Relaxed structures from a DFT study of a Si dangling bond (backed by two Si and one O) near the interface of HfO2/SiO2 on Si(001)

They can include metastable forms and reference structures, such as a clean host or a free molecule. Learned potentials proposed many of the starting structures, and made any amorphous part.

A reaction's end (H6Hf33NO130Si122, net moment 1 μB), relaxed in r2SCAN:
292
Lattice="10.8885 0 0 0 10.8885 0 1.0762 -0.3654 37.9438" pbc="T T T"
O 2.856 2.73 0.121
O 8.319 8.112 0.175
Si 9.462 9.269 0.243
Si 4.035 3.855 0.268
Si 1.593 1.734 0.399
Si 2.004 7.047 0.356
Si 4.102 9.386 0.394
Si 7.512 1.798 0.548
Si 7.201 6.971 0.476
Si 9.183 3.578 0.582
Si 0.242 8.147 1.52
Si 2.826 0.05 1.59
Si 5.675 2.779 1.631
Si 8.485 0.019 1.693
Si 3.029 5.463 1.698
Si 5.632 8.195 1.72
Si 0.102 2.765 1.833
Si 8.308 5.384 1.774
Si 4.271 1.376 2.952
Si 1.562 4.158 3.047
Si 9.784 6.793 2.974
Si 1.529 9.529 2.976
Si 7.033 9.572 3.023
Si 6.927 4.102 3.137
Si 4.342 6.802 3.105
Si 9.784 1.293 3.172
Si 8.402 8.165 4.345
Si 5.628 0.025 4.359
Si 2.927 2.737 4.351
Si 8.348 2.703 4.418
Si 0.213 5.488 4.415
Si 2.91 8.186 4.362
Si 5.643 5.464 4.511
Si 0.255 10.834 4.471
Si 9.734 4.089 5.749
Si 4.284 9.539 5.737
Si 1.605 1.371 5.763
Si 6.979 1.359 5.76
Si 4.249 4.077 5.78
Si 1.565 6.842 5.758
Si 7.055 6.835 5.779
Si 9.731 9.496 5.774
Si 2.948 0.014 7.13
Si 8.356 -0.007 7.096
Si 0.211 2.724 7.108
Si 5.633 2.722 7.117
Si 8.39 5.445 7.133
Si 2.906 5.468 7.111
Si 5.66 8.189 7.113
Si 11.089 8.153 7.139
Si 4.311 1.364 8.502
Si 9.712 1.359 8.455
Si 1.559 4.109 8.468
Si 7 4.077 8.468
Si 4.29 6.809 8.465
Si 9.733 6.803 8.511
Si 1.566 9.527 8.469
Si 7.021 9.542 8.49
Si 11.051 -0.029 9.803
Si 8.339 2.701 9.833
Si 2.951 2.77 9.809
Si 5.649 5.443 9.823
Si 2.945 8.183 9.828
Si 5.683 0.01 9.864
Si 11.085 5.435 9.854
Si 8.363 8.174 9.862
Si 1.56 1.364 11.049
Si 4.325 4.095 11.223
Si 9.68 4.077 11.176
Si 1.57 6.824 11.169
Si 6.974 6.81 11.202
Si 4.337 9.521 11.204
Si 7.019 1.35 11.275
Si 9.706 9.533 11.251
Si 2.957 0.085 12.405
Si 11.05 2.63 12.404
Si 2.957 5.505 12.509
Si 8.335 5.467 12.548
Si 5.673 2.732 12.641
Si 5.675 8.159 12.633
Si 11.113 8.172 12.563
Si 8.32 -0.052 12.685
Si 1.53 4.032 13.636
Si 1.664 9.601 13.754
Si 4.274 1.326 13.928
Si 9.777 1.316 13.918
Si 9.721 6.823 13.904
Si 7.038 4.112 14
Si 4.142 6.808 14.168
Si 6.988 9.47 14.155
Si 2.607 2.539 15.049
Si 10.971 5.207 15
H 3.478 5.822 15.141
Si 0.552 0.19 15.162
Si 8.761 2.988 15.179
Si 3.279 8.793 15.237
Si 5.089 10.412 15.234
Si 5.925 5.752 15.317
Si 8.266 7.862 15.461
O 1.557 1.406 15.594
O 9.888 4.103 15.645
O 7.128 6.744 15.784
N 1.158 6.041 16.015
H 2.053 5.632 16.233
O 3.006 3.363 16.401
O 8.193 2.227 16.511
H 5.378 -0.045 16.633
O 11.191 10.282 16.583
O 5.208 5.378 16.735
H 0.904 6.717 16.713
O 2.513 8.733 16.725
O 8.921 8.129 16.957
Si 1.277 9.403 17.555
Si 7.881 2.707 18.022
Si 2.585 3.382 17.966
O 6.473 3.502 17.969
O 10.005 5.933 18.023
O 1.068 3.974 18.137
Si 5.337 4.633 18.148
Si 9.768 7.529 18.214
O 11.232 8.237 18.202
O 9.231 3.481 18.52
O 2.693 1.891 18.557
O 3.83 4.218 18.624
Si 10.498 4.513 18.67
O 1.919 10.275 18.753
O 7.512 1.456 18.949
O 5.953 5.573 19.314
Si 2.067 0.79 19.547
O 9.004 7.789 19.645
O 0.577 1.341 19.914
O 6.689 10.068 19.996
O 10.716 4.778 20.24
Si 7.559 0.541 20.264
O 9.154 0.26 20.478
Si 6.39 5.194 20.829
O 2.943 0.614 20.887
Si 10.407 1.06 21.078
O 7.831 4.536 21.106
Si 9.197 8.016 21.245
Hf 6.002 8.809 21.326
O 5.281 4.165 21.454
O 6.388 6.673 21.522
O 7.083 1.224 21.642
O 10.367 8.975 21.611
O 3.254 5.773 21.674
Hf 9.719 4.484 21.85
O 10.037 2.437 21.927
O 4.148 8.245 21.887
O 9.319 6.6 22.086
O 7.858 8.589 22.078
O 2.842 3.162 22.183
Si 3.885 4.381 22.206
O 1.55 7.713 22.161
O 11.077 0.305 22.349
Si 3.014 7.201 22.38
O 5.396 10.293 22.581
Hf 3.145 1.054 22.804
Hf 0.699 9.252 23.14
O 11.296 4.839 23.162
Hf 7.586 6.655 23.347
O 2.592 9.971 23.297
Hf 6.58 0.869 23.534
O 4.903 1.976 23.586
O 1.594 1.833 23.761
O 6.472 5.025 23.826
O 3.84 4.617 23.863
Hf 10.439 1.557 23.975
O 8.41 1.997 24.013
O 8.862 4.885 23.963
O 5.882 7.634 24.047
O 3.349 7.224 24.054
Hf 4.442 9.213 24.134
Hf 1.846 3.848 24.189
Hf 10.433 6.05 24.749
O 11.467 7.844 24.672
O 10.634 10.613 24.739
O 8.735 7.471 24.799
O 6.224 10.167 24.892
Hf 7.504 3.622 25.019
Hf 5.042 5.941 24.991
O 3.719 0.355 25.063
O 10.996 3.095 25.27
O 6.581 1.688 25.549
O 1.382 5.497 25.484
Hf 4.543 2.216 25.727
O 2.719 3.028 25.913
O 5.59 4.028 25.936
Hf 2.161 7.334 26.019
O 3.72 8.791 26.037
O 6.702 6.287 26.328
O 3.764 6.039 26.515
O 8.602 9.783 26.528
O 9.788 6.007 26.62
Hf 6.82 -0.23 26.758
O 1.453 0.789 26.849
Hf 8.298 7.602 26.793
Hf 10.521 10.432 26.795
O 7.997 3.771 26.91
O 1.282 9.134 26.874
Hf 3.02 10.491 26.91
O 9.921 1.464 27.032
Hf 0.938 2.728 27.166
O 4.691 0.905 27.356
O 6.492 8.831 27.558
Hf 6.509 4.928 27.896
O 9.973 7.959 28.026
O 1.952 6.921 28.078
O 7.265 1.145 28.193
O 10.387 3.925 28.208
O 2.236 3.807 28.325
Hf 8.875 2.506 28.38
O 4.902 3.681 28.455
Hf 3.38 5.483 28.498
O 8.02 6.186 28.554
Hf 9.952 5.864 28.758
O 5.224 6.401 28.851
O 2.77 9.737 28.871
O 10.618 10.347 28.876
Hf 0.834 8.523 28.98
Hf 5.595 1.891 29.205
O 0.922 1.878 29.346
O 7.296 3.48 29.404
Hf 5.761 8.342 29.388
O 5.409 10.499 29.663
O 3.725 1.52 29.896
O 11.07 6.945 30.114
Hf 2.353 2.981 30.203
O 9.276 1.893 30.274
O 2.907 5.122 30.384
O 7.377 8.214 30.365
Hf 3.606 10.377 30.523
Hf 10.896 0.501 30.586
O 9.531 4.678 30.739
O 4.4 8.483 30.888
O 0.915 9.372 30.887
O 5.845 2.512 31.236
Hf 7.923 3.254 31.395
O 1.939 0.868 31.602
O 1.048 3.699 31.651
Si 7.705 8.411 31.935
Si 10.57 4.515 31.957
O 3.494 3.387 32.072
O 7.064 4.937 32.068
Hf 11.158 7.876 32.137
O 9.166 7.849 32.197
O 9.874 0.1 32.273
O 2.388 7.221 32.255
O 7.455 9.959 32.306
Si 4.825 2.605 32.51
Hf 2.508 5.193 32.459
O 7.8 1.714 32.624
O 11.228 5.824 32.623
O 3.2 9.845 32.697
O 6.494 7.598 32.752
Si 8.4 0.253 32.916
O 4.253 1.12 32.876
O 4.716 5.951 32.939
Si 2.737 0.482 32.99
Hf 4.048 7.961 32.956
O 9.749 3.6 33.057
Si 6.366 5.945 33.086
O 5.435 3.319 33.842
O 11.187 8.729 33.925
O 1.913 0.783 34.309
O 2.429 5.204 34.418
O 8.253 0.07 34.539
O 7.176 5.84 34.498
Si 9.97 3.444 34.719
O 3.405 7.623 34.812
O 11.496 2.889 35.057
O 8.774 2.516 35.247
O 9.246 7.471 35.23
O 3.476 2.544 35.317
O 9.628 4.919 35.272
Si 1.944 1.963 35.433
Si 5.103 2.8 35.368
Si 2.43 6.459 35.435
Si 10.743 8.144 35.353
Si 7.8 1.245 35.55
O 6.186 1.571 35.514
Si 8.475 6.064 35.462
O 11.811 6.986 35.722
O 5.432 3.81 36.607
O 10.796 9.229 36.592
O 1.852 1.273 36.896
O 2.857 5.887 36.897
O 8.149 0.781 37.047
O 7.852 5.996 36.961
H 5.828 9.592 37.126
H 10.745 3.636 37.197
O 4.096 7.885 37.861

A reaction's end (H6Hf33NO130Si122, net moment 1 μB), relaxed in r2SCAN:
292
Lattice="10.8885 0 0 0 10.8885 0 1.0762 -0.3654 37.9438" pbc="T T T"
O 2.862 2.733 0.12
O 8.327 8.114 0.176
Si 4.042 3.858 0.276
Si 9.469 9.272 0.254
Si 1.601 1.737 0.408
Si 2.012 7.053 0.369
Si 4.111 9.39 0.409
Si 7.209 6.975 0.487
Si 7.519 1.802 0.56
Si 9.19 3.583 0.595
Si 0.251 8.153 1.535
Si 2.835 0.056 1.605
Si 5.682 2.785 1.645
Si 8.493 0.023 1.705
Si 3.038 5.467 1.711
Si 5.643 8.2 1.734
Si 0.111 2.769 1.843
Si 8.317 5.389 1.788
Si 4.279 1.383 2.97
Si 9.793 6.799 2.991
Si 1.539 9.536 2.993
Si 7.044 9.577 3.04
Si 1.571 4.162 3.062
Si 4.353 6.808 3.121
Si 9.794 1.299 3.186
Si 6.936 4.108 3.152
Si 5.639 0.032 4.377
Si 2.937 2.744 4.371
Si 8.359 2.71 4.433
Si 0.225 5.493 4.432
Si 2.923 8.194 4.379
Si 8.414 8.172 4.364
Si 5.654 5.472 4.529
Si 0.266 10.842 4.489
Si 1.616 1.378 5.786
Si 6.992 1.367 5.777
Si 4.26 4.086 5.799
Si 9.744 4.096 5.77
Si 1.579 6.848 5.775
Si 7.067 6.842 5.802
Si 4.295 9.548 5.759
Si 9.745 9.503 5.793
Si 8.371 0.002 7.111
Si 0.224 2.735 7.129
Si 5.646 2.733 7.131
Si 2.921 5.479 7.133
Si 5.672 8.198 7.135
Si 2.962 0.023 7.155
Si 8.404 5.453 7.157
Si 0.216 8.159 7.154
Si 4.326 1.384 8.522
Si 9.725 1.368 8.475
Si 1.572 4.122 8.49
Si 7.008 4.087 8.49
Si 4.304 6.819 8.493
Si 9.752 6.812 8.533
Si 1.582 9.526 8.488
Si 7.037 9.554 8.505
Si 11.067 -0.026 9.807
Si 8.35 2.713 9.845
Si 2.969 2.793 9.826
Si 5.665 5.453 9.849
Si 5.702 0.029 9.867
Si 11.104 5.448 9.877
Si 2.965 8.194 9.854
Si 8.379 8.183 9.871
Si 1.582 1.365 11.042
Si 9.684 4.092 11.186
Si 1.592 6.831 11.206
Si 6.999 6.823 11.218
Si 4.367 9.544 11.207
Si 7.034 1.364 11.288
Si 4.344 4.108 11.261
Si 9.713 9.549 11.258
Si 2.988 0.108 12.39
Si 11.047 2.614 12.359
Si 2.992 5.531 12.567
Si 8.344 5.463 12.555
Si 5.691 8.191 12.614
Si 11.122 8.194 12.561
Si 8.338 -0.04 12.687
Si 5.692 2.743 12.655
Si 1.557 3.985 13.582
Si 1.681 9.635 13.73
Si 4.284 1.342 13.937
Si 9.794 1.329 13.91
Si 9.71 6.856 13.909
Si 7.031 4.136 14.032
Si 4.264 6.941 14.034
Si 7.009 9.48 14.147
Si 10.913 5.125 14.84
Si 2.606 2.53 15.039
Si 0.561 0.201 15.142
Si 8.757 2.983 15.164
Si 3.31 8.824 15.183
Si 5.113 10.425 15.217
Si 5.846 5.77 15.299
Si 8.22 7.851 15.459
O 1.562 1.41 15.617
O 9.915 4.097 15.657
H 1.589 6.803 15.675
O 7.051 6.763 15.792
N 1.241 5.922 16.055
H 2.053 5.315 16.196
O 2.946 3.42 16.386
O 8.223 2.215 16.511
H 5.393 -0.047 16.623
O 2.468 8.636 16.649
O 11.195 10.269 16.556
O 5.084 5.399 16.708
H 0.83 6.136 16.965
O 8.895 8.098 16.958
Si 1.283 9.379 17.509
O 6.462 3.54 17.871
Si 7.854 2.722 17.997
Si 2.573 3.363 17.964
O 10.094 5.934 17.982
O 1.059 3.99 18.126
Si 5.306 4.642 18.109
Si 9.77 7.527 18.198
O 11.229 8.238 18.185
O 2.67 1.869 18.529
O 9.198 3.508 18.516
O 3.819 4.188 18.626
Si 10.481 4.5 18.688
O 1.966 10.244 18.693
O 7.455 1.507 18.96
O 5.936 5.562 19.285
Si 2.066 0.749 19.518
O 9.006 7.74 19.632
O 0.568 1.279 19.883
O 6.664 10.08 19.979
O 10.699 4.779 20.246
Si 7.531 0.554 20.25
O 9.128 0.263 20.434
Si 6.374 5.194 20.805
O 2.937 0.593 20.863
Si 10.39 1.038 21.052
O 7.816 4.534 21.083
Si 9.191 7.998 21.232
Hf 5.989 8.812 21.311
O 5.271 4.164 21.436
O 6.376 6.671 21.499
O 7.075 1.22 21.641
O 10.362 8.961 21.584
O 3.242 5.766 21.66
O 10.03 2.424 21.89
Hf 9.692 4.465 21.857
O 4.137 8.239 21.867
O 9.31 6.589 22.083
O 1.541 7.704 22.148
O 7.85 8.582 22.052
O 2.84 3.151 22.163
Si 3.876 4.374 22.193
O 11.044 0.288 22.333
Si 3.006 7.195 22.367
O 5.383 10.289 22.573
Hf 3.142 1.044 22.784
Hf 0.687 9.241 23.125
O 11.281 4.82 23.151
Hf 7.57 6.651 23.335
O 2.578 9.964 23.28
Hf 6.573 0.861 23.532
O 4.894 1.967 23.578
O 1.585 1.82 23.733
O 3.828 4.611 23.849
O 6.461 5.021 23.815
O 8.85 4.874 23.949
Hf 10.431 1.544 23.961
O 8.405 1.996 23.999
O 3.34 7.22 24.041
O 5.87 7.629 24.034
Hf 4.429 9.208 24.128
Hf 1.836 3.836 24.179
Hf 10.421 6.044 24.737
O 11.455 7.837 24.659
O 10.628 10.607 24.732
O 8.721 7.462 24.787
O 6.214 10.159 24.888
Hf 7.491 3.615 25.014
Hf 5.031 5.933 24.983
O 3.709 0.342 25.051
O 10.993 3.076 25.259
O 6.575 1.682 25.538
O 1.371 5.489 25.467
Hf 4.533 2.205 25.72
O 2.71 3.017 25.899
O 5.576 4.019 25.923
Hf 2.15 7.324 26.012
O 3.709 8.781 26.028
O 6.692 6.279 26.319
O 3.751 6.031 26.505
O 8.595 9.778 26.52
O 9.781 6.003 26.608
Hf 6.81 -0.237 26.757
O 1.448 0.781 26.844
Hf 8.29 7.595 26.786
Hf 10.513 10.426 26.793
O 7.987 3.766 26.902
O 1.274 9.126 26.866
Hf 3.012 10.48 26.907
O 9.916 1.458 27.032
Hf 0.932 2.72 27.164
O 4.685 0.894 27.346
O 6.487 8.824 27.554
Hf 6.503 4.924 27.893
O 9.966 7.954 28.017
O 1.941 6.912 28.069
O 7.258 1.142 28.186
O 10.381 3.922 28.199
O 2.235 3.798 28.318
Hf 8.869 2.502 28.379
O 4.9 3.676 28.449
Hf 3.373 5.478 28.495
O 8.015 6.183 28.546
Hf 9.947 5.861 28.754
O 5.218 6.397 28.844
O 2.765 9.73 28.865
O 10.613 10.341 28.871
Hf 0.827 8.519 28.978
Hf 5.591 1.888 29.206
O 0.918 1.875 29.341
O 7.294 3.48 29.401
Hf 5.758 8.338 29.39
O 5.404 10.496 29.657
O 3.72 1.516 29.889
O 11.064 6.942 30.108
Hf 2.348 2.978 30.202
O 9.273 1.888 30.269
O 2.899 5.118 30.378
O 7.373 8.212 30.366
Hf 3.6 10.373 30.521
Hf 10.893 0.497 30.585
O 9.532 4.675 30.734
O 4.396 8.481 30.884
O 0.912 9.369 30.883
O 5.843 2.511 31.233
Hf 7.922 3.254 31.397
O 1.935 0.867 31.599
O 1.047 3.696 31.651
Si 7.704 8.41 31.937
Si 10.569 4.513 31.956
O 3.496 3.387 32.067
O 7.064 4.936 32.071
Hf 11.159 7.876 32.144
O 9.166 7.847 32.193
O 9.873 0.1 32.272
O 2.389 7.219 32.254
O 7.457 9.958 32.308
Si 4.824 2.604 32.511
Hf 2.509 5.192 32.464
O 7.8 1.712 32.619
O 11.229 5.823 32.619
O 3.196 9.843 32.691
O 6.494 7.596 32.753
Si 8.4 0.253 32.92
O 4.251 1.118 32.869
O 4.716 5.951 32.941
Si 2.735 0.482 32.989
Hf 4.047 7.96 32.96
O 9.747 3.601 33.056
Si 6.367 5.944 33.093
O 5.435 3.317 33.842
O 11.185 8.729 33.927
O 1.914 0.785 34.309
O 2.43 5.208 34.421
O 8.254 0.073 34.542
O 7.177 5.841 34.504
Si 9.972 3.445 34.722
O 3.404 7.625 34.811
O 11.498 2.889 35.056
O 8.774 2.518 35.243
O 9.247 7.474 35.232
O 3.478 2.545 35.314
O 9.63 4.922 35.27
Si 1.947 1.963 35.438
Si 5.106 2.801 35.374
Si 2.432 6.461 35.443
Si 10.743 8.146 35.361
O 6.189 1.571 35.515
Si 8.476 6.067 35.471
Si 7.803 1.248 35.558
O 11.811 6.986 35.719
O 5.436 3.811 36.611
O 10.802 9.23 36.597
O 1.858 1.275 36.901
O 2.861 5.896 36.904
O 7.859 5.998 36.97
O 8.156 0.79 37.054
H 5.836 9.597 37.141
H 10.745 3.638 37.206
O 4.107 7.889 37.87

A reaction's end (H6Hf33NO130Si122, net moment 1 μB), relaxed in r2SCAN:
292
Lattice="10.8885 0 0 0 10.8885 0 1.0762 -0.3654 37.9438" pbc="T T T"
O 2.896 2.665 0.111
O 8.364 8.05 0.175
Si 9.491 9.222 0.249
Si 4.061 3.805 0.268
Si 1.621 1.684 0.39
Si 2.031 6.998 0.351
Si 4.14 9.33 0.392
Si 7.538 1.75 0.541
Si 7.232 6.923 0.478
Si 9.214 3.524 0.581
Si 0.277 8.096 1.521
Si 2.858 -0.007 1.582
Si 5.706 2.728 1.631
Si 3.054 5.406 1.692
Si 5.669 8.142 1.723
Si 8.509 10.856 1.688
Si 0.135 2.709 1.83
Si 8.339 5.328 1.772
Si 4.309 1.313 2.948
Si 1.599 4.094 3.046
Si 9.823 6.731 2.971
Si 1.573 9.466 2.977
Si 7.073 9.513 3.025
Si 6.967 4.039 3.138
Si 4.383 6.735 3.095
Si 9.822 1.23 3.164
Si 2.966 2.67 4.349
Si 8.443 8.101 4.343
Si 5.668 -0.039 4.359
Si 8.391 2.636 4.415
Si 0.254 5.422 4.414
Si 2.958 8.112 4.356
Si 5.681 5.4 4.508
Si 0.293 10.77 4.466
Si 9.781 4.014 5.747
Si 4.335 9.458 5.731
Si 1.649 1.297 5.761
Si 7.028 1.288 5.758
Si 4.293 4.007 5.775
Si 1.62 6.764 5.755
Si 7.099 6.764 5.776
Si 9.777 9.426 5.771
Si 0.258 2.648 7.112
Si 5.679 2.652 7.106
Si 2.952 5.385 7.12
Si 8.438 5.373 7.125
Si 0.259 8.082 7.124
Si 5.712 8.115 7.12
Si 2.993 10.812 7.116
Si 8.405 10.809 7.099
Si 4.366 1.269 8.469
Si 9.768 1.277 8.465
Si 1.613 4.013 8.484
Si 7.05 4.002 8.458
Si 4.338 6.73 8.468
Si 9.805 6.723 8.487
Si 1.615 9.445 8.47
Si 7.085 9.46 8.499
Si 5.73 -0.062 9.85
Si 3.006 2.633 9.799
Si 8.386 2.626 9.825
Si 5.707 5.365 9.82
Si 2.988 8.099 9.835
Si 8.464 8.093 9.85
Si 11.111 10.774 9.818
Si 11.136 5.36 9.85
Si 1.626 1.244 11.092
Si 4.394 3.958 11.178
Si 9.723 4.005 11.165
Si 1.615 6.736 11.187
Si 7.075 6.732 11.164
Si 4.378 9.461 11.186
Si 7.074 1.267 11.264
Si 9.795 9.44 11.284
Si 11.096 2.556 12.382
Si 3.001 5.333 12.449
Si 2.997 -0.053 12.491
Si 5.762 8.109 12.544
Si 5.739 2.643 12.641
Si 8.382 5.38 12.559
Si 11.191 8.072 12.638
Si 8.376 10.759 12.676
Si 1.563 3.944 13.638
Si 4.405 6.659 13.733
Si 9.833 1.249 13.893
Si 4.33 1.264 13.939
Si 9.742 6.735 13.941
Si 1.776 9.425 13.92
Si 7.093 4.02 14.028
Si 7.011 9.409 14.125
Si 2.641 2.456 15.045
Si 11.047 5.153 15.018
Si 0.562 0.12 15.184
Si 8.844 2.915 15.203
Si 5.863 5.658 15.248
Si 5.203 10.434 15.296
Si 8.215 7.778 15.438
O 1.608 1.311 15.592
O 9.985 4.023 15.67
O 7.022 6.705 15.727
Si 3.333 8.928 15.659
H 3.888 7.584 15.934
N 1.294 6.004 15.975
H 2.199 5.588 16.144
O 3.001 3.309 16.39
O 8.269 2.166 16.543
H 5.664 0.075 16.614
O 5.053 5.372 16.646
O 11.019 10.376 16.645
H 1.045 6.627 16.727
O 8.826 8.059 16.949
O 2.485 9.216 17.048
Si 1.069 9.588 17.725
O 6.519 3.613 17.788
Si 7.873 2.748 18.001
Si 2.576 3.354 17.95
O 10.027 5.927 17.989
O 1.074 3.981 18.135
Si 5.31 4.65 18.068
Si 9.71 7.506 18.199
O 11.14 8.268 18.191
O 2.639 1.858 18.546
O 9.224 3.497 18.532
O 3.841 4.165 18.601
Si 10.503 4.515 18.671
O 7.364 1.598 18.995
O 1.45 10.42 19.045
O 5.915 5.585 19.25
O 8.946 7.76 19.636
Si 1.95 0.934 19.667
O 6.692 10.14 19.995
O 0.581 1.705 20.097
O 10.7 4.809 20.238
Si 7.536 0.629 20.265
O 9.159 0.43 20.369
Si 6.342 5.259 20.784
O 2.908 0.695 20.934
Si 10.34 1.217 21.118
O 7.791 4.623 21.082
Si 9.155 8.06 21.224
Hf 5.966 8.883 21.313
O 5.237 4.238 21.433
O 6.333 6.742 21.47
O 10.314 9.043 21.561
O 7.104 1.245 21.687
O 3.209 5.839 21.659
Hf 9.679 4.567 21.844
O 4.107 8.315 21.888
O 9.916 2.532 22.025
O 9.294 6.666 22.099
O 1.505 7.786 22.135
O 7.816 8.635 22.061
O 2.811 3.226 22.203
Si 3.849 4.451 22.202
O 10.955 0.375 22.36
Si 2.966 7.267 22.363
O 5.353 10.356 22.58
Hf 3.114 1.123 22.85
Hf 11.526 9.318 23.113
O 11.261 4.911 23.155
Hf 7.535 6.706 23.324
O 2.53 10.033 23.3
Hf 6.54 0.911 23.565
O 4.882 2.047 23.612
O 1.53 1.891 23.751
O 6.427 5.081 23.81
O 3.797 4.696 23.856
Hf 10.377 1.61 24.018
O 8.817 4.93 23.953
O 3.296 7.288 24.04
O 5.837 7.683 24.029
O 8.351 2.031 24.067
Hf 4.39 9.261 24.114
Hf 1.804 3.907 24.181
O 11.417 7.897 24.645
Hf 10.385 6.104 24.736
O 10.595 10.647 24.742
O 8.677 7.508 24.791
O 6.178 10.201 24.897
Hf 7.457 3.675 25.014
Hf 5.004 5.996 24.984
O 3.678 0.415 25.055
O 10.957 3.164 25.276
O 1.338 5.555 25.477
O 6.53 1.722 25.586
Hf 4.511 2.263 25.762
O 2.68 3.077 25.9
O 5.55 4.08 25.921
Hf 2.116 7.384 25.997
O 3.68 8.839 26.021
O 6.665 6.318 26.325
O 3.721 6.091 26.502
O 8.559 9.816 26.529
O 9.748 6.049 26.613
Hf 6.768 -0.205 26.767
O 1.416 0.828 26.838
Hf 8.255 7.634 26.789
Hf 10.478 10.462 26.79
O 7.96 3.803 26.905
O 1.239 9.168 26.867
Hf 2.978 10.525 26.906
O 9.886 1.501 27.009
Hf 0.906 2.768 27.158
O 4.656 0.911 27.363
O 6.457 8.845 27.556
Hf 6.471 4.952 27.889
O 9.93 7.992 28.029
O 1.912 6.959 28.068
O 7.242 1.162 28.201
O 10.353 3.956 28.203
O 2.209 3.841 28.315
Hf 8.842 2.533 28.37
O 4.878 3.67 28.419
Hf 3.331 5.528 28.48
O 7.981 6.211 28.552
Hf 9.913 5.895 28.751
O 5.186 6.412 28.843
O 2.733 9.766 28.862
O 10.588 10.381 28.871
Hf 11.683 8.552 28.975
Hf 5.574 1.907 29.207
O 0.903 1.909 29.338
O 7.269 3.505 29.401
Hf 5.739 8.35 29.388
O 5.385 10.505 29.657
O 3.704 1.534 29.896
O 11.039 6.967 30.107
Hf 2.341 3.005 30.189
O 9.255 1.918 30.263
O 2.895 5.142 30.372
O 7.352 8.216 30.367
Hf 3.581 10.387 30.516
Hf 10.878 0.529 30.579
O 9.509 4.695 30.742
O 4.372 8.49 30.879
O 0.889 9.391 30.881
O 5.829 2.527 31.233
Hf 7.906 3.271 31.39
O 1.919 0.881 31.597
O 1.035 3.718 31.637
Si 7.686 8.427 31.934
Si 10.555 4.526 31.953
O 3.482 3.404 32.063
O 7.05 4.953 32.068
Hf 11.14 7.891 32.133
O 9.148 7.871 32.199
O 9.857 0.118 32.261
O 2.371 7.234 32.252
O 7.434 9.978 32.288
Hf 2.492 5.207 32.447
Si 4.808 2.617 32.507
O 7.785 1.729 32.62
O 11.212 5.837 32.617
O 3.185 9.855 32.688
O 6.479 7.615 32.76
Si 8.383 0.267 32.903
O 4.235 1.132 32.868
O 4.705 5.965 32.935
Si 2.721 0.492 32.982
Hf 4.031 7.971 32.955
O 9.749 3.599 33.054
Si 6.354 5.96 33.089
O 5.425 3.321 33.841
O 11.181 8.725 33.929
O 1.903 0.782 34.305
O 2.423 5.197 34.405
O 8.247 0.066 34.523
O 7.169 5.846 34.499
Si 9.972 3.436 34.716
O 3.394 7.62 34.81
O 11.498 2.883 35.06
O 8.778 2.506 35.246
O 9.243 7.463 35.234
O 3.475 2.538 35.318
O 9.626 4.911 35.267
Si 1.945 1.955 35.435
Si 5.104 2.79 35.365
Si 2.428 6.446 35.43
Si 10.743 8.13 35.355
Si 7.802 1.235 35.545
O 6.189 1.56 35.505
Si 8.472 6.055 35.461
O 11.808 6.967 35.718
O 5.443 3.788 36.611
O 10.808 9.206 36.6
O 1.865 1.249 36.892
O 2.862 5.859 36.884
O 8.157 0.755 37.036
O 7.859 5.968 36.962
H 5.868 9.534 37.125
H 10.774 3.587 37.197
O 4.14 7.824 37.86
